Relaxed point defects in Mg3BN3 (P63/mmc)

Each is one defect in a periodic cell, named by the atoms that it adds and removes. Nearby atoms may have rearranged, and its site needn't be the most stable one. Unless it was free, the lattice is the bulk crystal's, which may come from another functional.

N in place of one B atom (B17Mg54N55, charge +2), loosely relaxed in r2SCAN:
126
Lattice="10.6047 0 0 5.3024 9.184 0 0 0 16.0051" pbc="T T T"
N 0 0 0
B 3.529 -0.001 -0.001
B 7.074 0.002 -0.002
B 12.367 3.057 -0.001
B 3.538 6.127 -0.001
B 7.067 6.126 -0.002
B 10.606 6.124 0.01
N 15.903 9.178 1.184
N 3.528 0 1.338
N 7.072 0.003 1.338
N 1.764 3.054 1.338
N 5.301 3.058 1.334
N 8.836 3.056 1.337
N 3.539 6.124 1.339
N 7.064 6.122 1.338
N 10.604 6.122 1.355
Mg 3.541 2.045 1.991
Mg 7.063 2.046 1.994
Mg 5.302 5.09 1.991
Mg 8.827 5.097 1.989
Mg 12.383 5.096 1.988
Mg 10.605 8.175 1.99
Mg 10.602 2.267 2.054
Mg 7.264 8.049 2.054
Mg 13.943 8.051 2.055
N 3.538 2.04 4.028
N 7.062 2.042 4.031
N 10.605 2.044 4.028
Mg 5.299 3.063 4.05
N 5.305 5.101 4.028
N 8.837 5.099 4.023
N 12.368 5.103 4.02
Mg 10.601 6.123 4.001
N 7.069 8.163 4.028
N 10.607 8.164 4.023
N 14.143 8.161 4.029
Mg 3.549 0.015 4.095
Mg 7.057 0.017 4.096
Mg 1.792 3.066 4.102
Mg 8.81 3.061 4.097
Mg 3.541 6.096 4.099
Mg 7.063 6.1 4.099
Mg 10.605 0.002 4.151
Mg 3.546 2.048 6.068
Mg 7.057 2.048 6.07
Mg 10.604 2.054 6.075
Mg 5.3 5.086 6.069
Mg 8.853 5.112 6.064
Mg 12.359 5.109 6.06
Mg 10.604 8.147 6.063
Mg 7.08 8.156 6.075
Mg 14.127 8.156 6.076
N 5.301 3.058 6.67
N 8.836 3.064 6.661
N 12.369 3.063 6.664
N 7.07 6.119 6.661
N 10.606 6.122 6.664
N 14.136 6.12 6.663
N 8.837 9.18 6.662
N 12.368 9.181 6.661
N 15.905 9.183 6.664
B 3.538 0 8.002
B 7.064 0.001 8.002
B 10.603 0.001 8.006
B 5.302 3.06 8.008
B 8.834 3.067 8.001
B 12.373 3.066 8.005
B 3.532 6.119 8.003
B 7.072 6.118 8.002
B 10.607 6.124 8.002
N 3.537 0.003 9.343
N 7.068 0.005 9.342
N 10.605 0.002 9.348
N 1.77 3.065 9.345
N 5.304 3.063 9.346
N 8.835 3.066 9.342
N 3.536 6.122 9.344
N 7.071 6.122 9.342
N 10.607 6.126 9.34
Mg 1.78 1.029 9.929
Mg 5.301 1.036 9.942
Mg 8.822 1.03 9.927
Mg 3.548 4.075 9.941
Mg 7.056 4.076 9.943
Mg 10.603 4.097 9.935
Mg 5.303 7.128 9.929
Mg 8.849 7.137 9.936
Mg 12.361 7.14 9.935
Mg 0 0.001 11.855
Mg 8.844 3.089 11.908
Mg 12.365 3.084 11.915
Mg 7.095 6.119 11.91
Mg 10.602 6.123 11.948
Mg 14.118 6.122 11.911
Mg 8.853 9.169 11.91
Mg 12.359 9.166 11.911
N 1.765 1.021 11.975
N 5.304 1.02 11.983
N 8.838 1.024 11.974
Mg 5.3 3.062 11.997
N 3.533 4.085 11.981
N 7.066 4.082 11.983
N 10.605 4.085 11.975
N 5.304 7.144 11.976
N 8.839 7.144 11.976
N 12.367 7.139 11.976
Mg 8.642 1.135 13.949
Mg 5.3 1.012 14.016
Mg 1.96 1.133 13.95
Mg 3.525 4.087 14.015
Mg 7.077 4.088 14.017
Mg 10.603 4.095 14.012
Mg 5.303 6.921 13.95
Mg 8.847 7.138 14.013
Mg 12.364 7.141 14.012
N 7.075 0.001 14.664
N 5.303 3.063 14.653
N 8.842 3.062 14.664
N 12.366 3.062 14.664
N 7.07 6.129 14.664
N 10.607 6.126 14.673
N 14.141 6.13 14.665
N 8.833 9.183 14.664
N 0.004 0.005 14.821
B 5.302 3.061 15.997
B 8.839 3.059 16.003

Mg in place of one B atom (B17Mg55N54, charge -1), relaxed in r2SCAN:
126
Lattice="10.6047 0 0 5.3024 9.184 0 0 0 16.0051" pbc="T T T"
B 3.527 0.001 -0.001
B 7.077 0 0
B 1.764 3.055 -0.001
B 5.302 3.062 0.011
B 8.84 3.054 0
B 7.066 6.13 0
B 14.142 6.13 0
Mg 5.301 9.183 0
N 8.842 3.06 1.341
N 12.365 3.062 1.339
N 7.072 6.127 1.341
N 10.603 6.122 1.331
N 14.133 6.126 1.34
N 8.834 9.178 1.34
N 12.373 9.177 1.341
N 5.3 3.06 1.353
N 10.603 0 1.84
Mg 3.512 2.028 1.967
Mg 7.091 2.028 1.966
Mg 5.301 5.129 1.967
Mg 8.828 5.097 1.963
Mg 12.379 5.097 1.964
Mg 10.604 8.173 1.964
Mg 10.606 2.034 2.072
Mg 7.064 8.168 2.073
Mg 14.145 8.166 2.073
Mg 5.301 9.183 3.933
N 3.537 2.043 4.007
N 7.069 2.042 4.006
Mg 5.302 3.061 3.954
Mg 8.836 3.068 4.045
Mg 12.371 3.066 4.045
N 5.301 5.101 4.008
N 8.838 5.104 4.003
N 12.372 5.102 4.005
Mg 7.073 6.118 4.044
Mg 10.605 6.121 3.981
Mg 14.133 6.12 4.043
N 10.603 8.161 4.004
Mg 8.842 9.181 4.046
Mg 12.364 9.18 4.047
N 10.604 2.093 4.087
N 7.115 8.137 4.088
N 14.094 8.139 4.087
Mg 3.547 2.048 6.04
Mg 7.056 2.047 6.039
Mg 5.302 5.088 6.04
Mg 8.845 5.106 6.035
Mg 12.361 5.107 6.037
Mg 10.604 8.153 6.036
Mg 10.603 2.033 6.068
Mg 7.062 8.167 6.069
Mg 14.145 8.167 6.068
N 3.549 0.009 6.664
N 7.051 0.008 6.665
N 1.782 3.069 6.664
N 5.3 3.061 6.672
N 8.818 3.069 6.664
N 3.533 6.102 6.664
N 7.068 6.102 6.665
N 10.601 6.121 6.658
N 15.904 9.183 6.669
B 3.556 0.001 8.002
B 7.048 0 8.003
B 10.604 0.001 8.003
B 1.778 3.08 8.002
B 5.302 3.062 8.009
B 8.825 3.081 8.003
B 7.081 6.104 8.003
B 10.603 6.123 7.997
B 14.128 6.104 8.002
N 0.001 0.003 9.337
N 5.303 3.064 9.347
N 8.838 3.083 9.341
N 12.373 3.083 9.34
N 7.088 6.116 9.341
N 10.605 6.124 9.334
N 14.124 6.116 9.34
N 8.855 9.177 9.341
N 12.357 9.176 9.341
Mg 1.761 1.018 9.938
Mg 8.844 1.018 9.937
Mg 5.302 7.152 9.937
Mg 5.302 1.032 9.969
Mg 3.543 4.078 9.97
Mg 7.061 4.078 9.97
Mg 10.605 4.096 9.965
Mg 8.849 7.138 9.965
Mg 12.359 7.136 9.965
N 1.811 1.048 11.919
N 8.792 1.046 11.917
N 5.3 7.09 11.918
Mg 3.539 0.003 11.961
Mg 7.063 0.006 11.961
N 5.299 1.022 12.001
Mg 1.773 3.068 11.96
Mg 5.305 3.062 12.023
Mg 8.831 3.065 11.962
N 3.537 4.081 12.001
N 7.069 4.084 12.002
N 10.603 4.083 11.998
Mg 3.533 6.116 11.957
Mg 7.07 6.119 11.96
Mg 10.607 6.123 12.049
N 8.84 7.141 11.998
N 12.37 7.145 11.998
Mg 0.001 0.001 12.072
Mg 1.761 1.017 13.933
Mg 8.842 1.018 13.932
Mg 5.302 7.151 13.932
Mg 5.303 1.013 14.041
Mg 3.527 4.088 14.042
Mg 7.077 4.087 14.042
Mg 10.604 4.057 14.039
Mg 8.814 7.158 14.038
Mg 12.393 7.157 14.038
N 10.604 0.001 14.164
N 3.535 0.008 14.664
N 7.072 0.007 14.665
N 1.772 3.059 14.663
N 5.303 3.063 14.674
N 8.834 3.057 14.664
N 3.541 6.124 14.664
N 7.064 6.124 14.664
N 10.605 6.125 14.651
B 10.604 6.123 15.994

B in place of one N atom (B19Mg54N53, charge -2), loosely relaxed in r2SCAN:
126
Lattice="10.6047 0 0 5.3024 9.184 0 0 0 16.0051" pbc="T T T"
B 5.304 3.062 0.021
B 8.831 3.079 0.016
B 12.384 3.084 0.016
B 7.083 6.108 0.015
B 14.124 6.102 0.017
B 8.864 9.18 0.016
B 12.345 9.181 0.014
B 15.902 9.181 1.206
N 10.605 6.123 1.328
N 12.283 9.177 1.349
N 5.303 3.062 1.358
N 8.799 3.136 1.351
N 12.41 3.138 1.351
N 7.118 6.052 1.35
N 14.089 6.05 1.353
N 8.923 9.176 1.351
Mg 3.514 2.027 1.943
Mg 7.095 2.026 1.944
Mg 10.607 2.068 1.883
Mg 5.303 5.132 1.942
Mg 14.111 8.149 1.884
Mg 7.094 8.153 1.884
Mg 8.858 5.113 1.976
Mg 12.351 5.113 1.979
Mg 10.606 8.142 1.982
Mg 5.302 9.181 3.691
Mg 5.303 3.062 3.922
Mg 8.845 3.061 3.944
Mg 7.073 6.129 3.946
Mg 14.133 6.129 3.95
N 3.536 2.044 3.99
N 7.069 2.04 3.992
N 10.604 2.073 3.987
Mg 12.362 3.062 3.958
N 5.302 5.102 3.99
N 8.841 5.105 4.019
N 12.367 5.105 4.02
N 7.103 8.146 3.989
N 14.11 8.147 3.99
N 10.602 8.156 4.023
Mg 8.834 9.179 3.954
Mg 12.373 9.175 3.95
Mg 10.604 6.12 4.07
Mg 3.537 2.042 6.021
Mg 7.07 2.043 6.022
Mg 10.605 2.001 5.995
Mg 5.302 5.103 6.021
Mg 8.816 5.089 6.044
Mg 12.393 5.089 6.045
Mg 7.035 8.184 5.997
Mg 10.604 8.186 6.048
Mg 14.172 8.181 5.998
N 3.527 0.008 6.676
N 7.074 0.008 6.675
N 1.771 3.049 6.677
N 8.832 3.05 6.677
N 5.302 3.061 6.682
N 3.544 6.122 6.679
N 7.058 6.123 6.676
N 10.603 6.121 6.663
N 15.904 9.182 6.689
B -0.001 0 8.023
B 3.53 0.002 8.014
B 7.075 0.002 8.014
B 1.768 3.055 8.016
B 5.304 3.062 8.021
B 8.839 3.055 8.015
B 3.539 6.126 8.017
B 7.066 6.126 8.014
B 10.605 6.122 8.002
N 10.606 6.123 9.343
N 0.001 0.001 9.36
N 5.305 3.062 9.362
N 8.842 3.066 9.356
N 12.37 3.066 9.356
N 7.077 6.125 9.355
N 14.135 6.125 9.358
N 8.841 9.179 9.355
N 12.372 9.18 9.355
Mg 1.751 1.01 9.999
Mg 5.303 1.014 9.989
Mg 8.855 1.01 10
Mg 3.531 4.084 9.988
Mg 7.077 4.087 9.991
Mg 10.605 4.082 9.99
Mg 8.839 7.142 9.991
Mg 12.37 7.144 9.99
Mg 5.304 7.163 10
Mg 3.535 0.007 12.039
Mg 7.075 0.002 12.038
N 1.796 1.037 12.008
N 5.306 1.022 12.025
N 8.81 1.036 12.008
Mg 1.772 3.057 12.044
Mg 5.303 3.062 12.029
Mg 8.836 3.057 12.041
N 3.536 4.083 12.023
N 7.069 4.081 12.027
N 10.606 4.084 12.024
Mg 3.542 6.125 12.036
Mg 7.065 6.124 12.04
N 5.303 7.111 12.009
N 8.839 7.144 12.026
N 12.368 7.139 12.025
Mg 10.602 6.122 12.083
Mg 0.002 0.001 12.209
Mg 1.76 1.016 14.083
Mg 5.302 1.02 14.069
Mg 8.845 1.015 14.083
Mg 3.534 4.083 14.069
Mg 7.074 4.083 14.071
Mg 10.604 4.058 14.07
Mg 5.301 7.152 14.084
Mg 8.819 7.154 14.071
Mg 12.392 7.154 14.07
N 0.001 0.001 14.32
N 3.552 0.002 14.677
N 7.056 0.003 14.675
N 1.778 3.074 14.677
N 5.306 3.064 14.683
N 8.831 3.072 14.677
N 3.53 6.109 14.678
N 7.076 6.112 14.676
N 10.606 6.123 14.655
B -0.001 0 15.703
B 10.605 6.123 15.996

B in place of one Mg atom (B19Mg53N54, charge +1), relaxed in r2SCAN:
126
Lattice="10.6047 0 0 5.3024 9.184 0 0 0 16.0051" pbc="T T T"
B 12.35 3.047 0.046
B 7.067 6.148 0.045
B 10.605 6.123 0.007
B 12.396 9.173 0.048
B 8.859 3.047 0.061
B 14.143 6.151 0.063
B 8.814 9.174 0.06
N 5.301 9.182 1.126
N 5.301 3.059 1.337
N 8.872 3.033 1.408
N 12.336 3.033 1.394
N 10.604 6.122 1.35
N 7.06 6.166 1.393
N 14.148 6.169 1.411
N 8.794 9.169 1.408
N 12.413 9.169 1.395
Mg 10.609 1.893 1.93
Mg 6.942 8.234 1.932
Mg 14.263 8.242 1.933
Mg 3.539 2.05 1.962
Mg 7.062 2.043 1.962
Mg 5.308 5.093 1.961
Mg 8.834 5.107 1.965
Mg 12.372 5.1 1.965
Mg 10.608 8.165 1.966
Mg 3.477 0.031 3.992
Mg 7.124 0.033 4.013
N 10.609 1.564 4
N 3.544 2.044 4
N 7.061 2.045 4
Mg 1.769 2.995 4.012
Mg 8.833 2.998 3.989
Mg 5.301 3.065 3.997
N 5.304 5.1 4
N 8.834 5.098 4
N 12.377 5.098 4
Mg 10.605 6.128 3.996
Mg 3.586 6.152 3.989
Mg 7.02 6.154 4.015
N 10.605 8.179 4
N 6.661 8.408 4
N 14.553 8.405 4.001
B 5.301 9.183 4.001
Mg 3.544 2.045 6.038
Mg 7.064 2.052 6.039
Mg 5.298 5.092 6.038
Mg 8.84 5.101 6.035
Mg 12.374 5.107 6.034
Mg 10.601 8.162 6.034
Mg 10.6 1.894 6.07
Mg 6.945 8.242 6.068
Mg 14.268 8.234 6.068
N 8.87 3.034 6.607
N 12.335 3.032 6.591
N 7.059 6.167 6.591
N 14.147 6.167 6.605
N 8.795 9.17 6.603
N 12.414 9.168 6.588
N 5.301 3.06 6.667
N 10.604 6.122 6.654
N -0.001 -0.001 6.876
B 12.35 3.047 7.938
B 7.067 6.149 7.938
B 12.396 9.173 7.936
B 8.859 3.048 7.954
B 5.302 3.061 8.01
B 10.605 6.123 7.997
B 14.142 6.149 7.952
B 8.814 9.174 7.951
B 0 0 8.208
N 3.537 0 9.29
N 7.071 -0.001 9.275
N 1.768 3.063 9.278
N 5.304 3.062 9.348
N 8.84 3.064 9.294
N 7.072 6.124 9.278
N 10.606 6.123 9.337
N 14.14 6.124 9.292
N 0.002 0.001 9.535
Mg 1.794 1.04 9.983
Mg 5.307 1.011 9.952
Mg 8.807 1.034 9.983
Mg 3.526 4.083 9.952
Mg 7.075 4.089 9.953
Mg 10.609 4.078 9.952
Mg 5.307 7.111 9.983
Mg 8.832 7.143 9.951
Mg 12.374 7.148 9.951
Mg 0.002 0.001 12.002
N 1.798 1.039 12.003
N 5.299 1.013 12.003
N 8.807 1.035 12.002
Mg 5.305 3.062 12
Mg 8.837 3.066 11.994
Mg 12.372 3.07 12.014
N 3.529 4.083 12.003
N 7.077 4.087 12.003
N 10.602 4.079 12.003
Mg 7.074 6.121 12.014
Mg 10.607 6.124 12
Mg 14.134 6.117 11.994
N 5.299 7.109 12.003
N 8.834 7.142 12.002
N 12.376 7.146 12.003
Mg 8.843 9.179 11.996
Mg 12.364 9.182 12.014
Mg 1.797 1.033 14.023
Mg 8.811 1.04 14.022
Mg 5.299 7.111 14.022
Mg 5.3 1.013 14.053
Mg 3.531 4.089 14.054
Mg 7.078 4.082 14.054
Mg 10.601 4.079 14.054
Mg 8.837 7.148 14.054
Mg 12.376 7.141 14.055
N 0 0 14.471
N 3.538 0 14.726
N 7.071 -0.001 14.714
N 5.304 3.062 14.661
N 8.84 3.063 14.726
N 12.372 3.064 14.712
N 3.536 6.125 14.729
N 7.072 6.124 14.711
N 10.606 6.123 14.673
B -0.001 -0.001 15.799
B 5.302 3.061 15.998
